Relaxed structures: HfNi6Sn

One point defect at a time was put into HfNi6Sn: Sn vacancy; Hf vacancy; Sn-on-Hf antisite. The perfect cell has 32 atoms. Its lattice was held, and the atoms relaxed.

A neutral Sn vacancy in HfNi6Sn (P4/mmm), 32-atom cell, relaxed in r2SCAN:
{"group": "I4/mmm", "cell": {"a": 7.393, "c": 14.706}, "sites": [["Hf", "4d", 0, 0.5, 0.25], ["Hf", "4e", 0, 0, 0.2495], ["Ni", "8f", 0.25, 0.25, 0.25], ["Ni", "8h", 0.2433, 0.2433, 0], ["Ni", "16n", 0, 0.242, 0.1211], ["Ni", "16n", 0, 0.2503, 0.3757], ["Sn", "2b", 0, 0, 0.5], ["Sn", "4c", 0, 0.5, 0]]}

A neutral Sn vacancy in HfNi6Sn (P4/mmm), 32-atom cell, relaxed in PBEsol:
{"group": "I4/mmm", "cell": {"a": 7.366, "c": 14.666}, "sites": [["Hf", "4d", 0, 0.5, 0.25], ["Hf", "4e", 0, 0, 0.2495], ["Ni", "8f", 0.25, 0.25, 0.25], ["Ni", "8h", 0.2429, 0.2429, 0], ["Ni", "16n", 0, 0.242, 0.1214], ["Ni", "16n", 0, 0.2503, 0.3755], ["Sn", "2b", 0, 0, 0.5], ["Sn", "4c", 0, 0.5, 0]]}

A neutral Hf vacancy in HfNi6Sn (P4/mmm), 32-atom cell, spin-polarized, relaxed in r2SCAN:
{"group": "I4/mmm", "cell": {"a": 7.393, "c": 14.706}, "sites": [["Hf", "2b", 0, 0, 0.5], ["Hf", "4c", 0, 0.5, 0], ["Ni", "8f", 0.25, 0.25, 0.25], ["Ni", "8h", 0.241, 0.241, 0], ["Ni", "16n", 0, 0.2422, 0.1209], ["Ni", "16n", 0, 0.2515, 0.3755], ["Sn", "4d", 0, 0.5, 0.25], ["Sn", "4e", 0, 0, 0.2505]]}

A neutral Hf vacancy in HfNi6Sn (P4/mmm), 32-atom cell, spin-polarized, relaxed in PBEsol:
{"group": "I4/mmm", "cell": {"a": 7.366, "c": 14.666}, "sites": [["Hf", "2b", 0, 0, 0.5], ["Hf", "4c", 0, 0.5, 0], ["Ni", "8f", 0.25, 0.25, 0.25], ["Ni", "8h", 0.2418, 0.2418, 0], ["Ni", "16n", 0, 0.2435, 0.1215], ["Ni", "16n", 0, 0.251, 0.3753], ["Sn", "4d", 0, 0.5, 0.25], ["Sn", "4e", 0, 0, 0.2498]]}

A neutral Sn-on-Hf antisite in HfNi6Sn (P4/mmm), 32-atom cell, relaxed in r2SCAN:
{"group": "I4/mmm", "cell": {"a": 7.393, "c": 14.706}, "sites": [["Hf", "2b", 0, 0, 0.5], ["Hf", "4c", 0, 0.5, 0], ["Ni", "8f", 0.25, 0.25, 0.25], ["Ni", "8h", 0.2498, 0.2498, 0], ["Ni", "16n", 0, 0.2497, 0.1256], ["Ni", "16n", 0, 0.2512, 0.3756], ["Sn", "2a", 0, 0, 0], ["Sn", "4d", 0, 0.5, 0.25], ["Sn", "4e", 0, 0, 0.252]]}

A neutral Sn-on-Hf antisite in HfNi6Sn (P4/mmm), 32-atom cell, relaxed in PBEsol:
{"group": "I4/mmm", "cell": {"a": 7.366, "c": 14.666}, "sites": [["Hf", "2b", 0, 0, 0.5], ["Hf", "4c", 0, 0.5, 0], ["Ni", "8f", 0.25, 0.25, 0.25], ["Ni", "8h", 0.25, 0.25, 0], ["Ni", "16n", 0, 0.2499, 0.1255], ["Ni", "16n", 0, 0.2511, 0.3757], ["Sn", "2a", 0, 0, 0], ["Sn", "4d", 0, 0.5, 0.25], ["Sn", "4e", 0, 0, 0.2518]]}
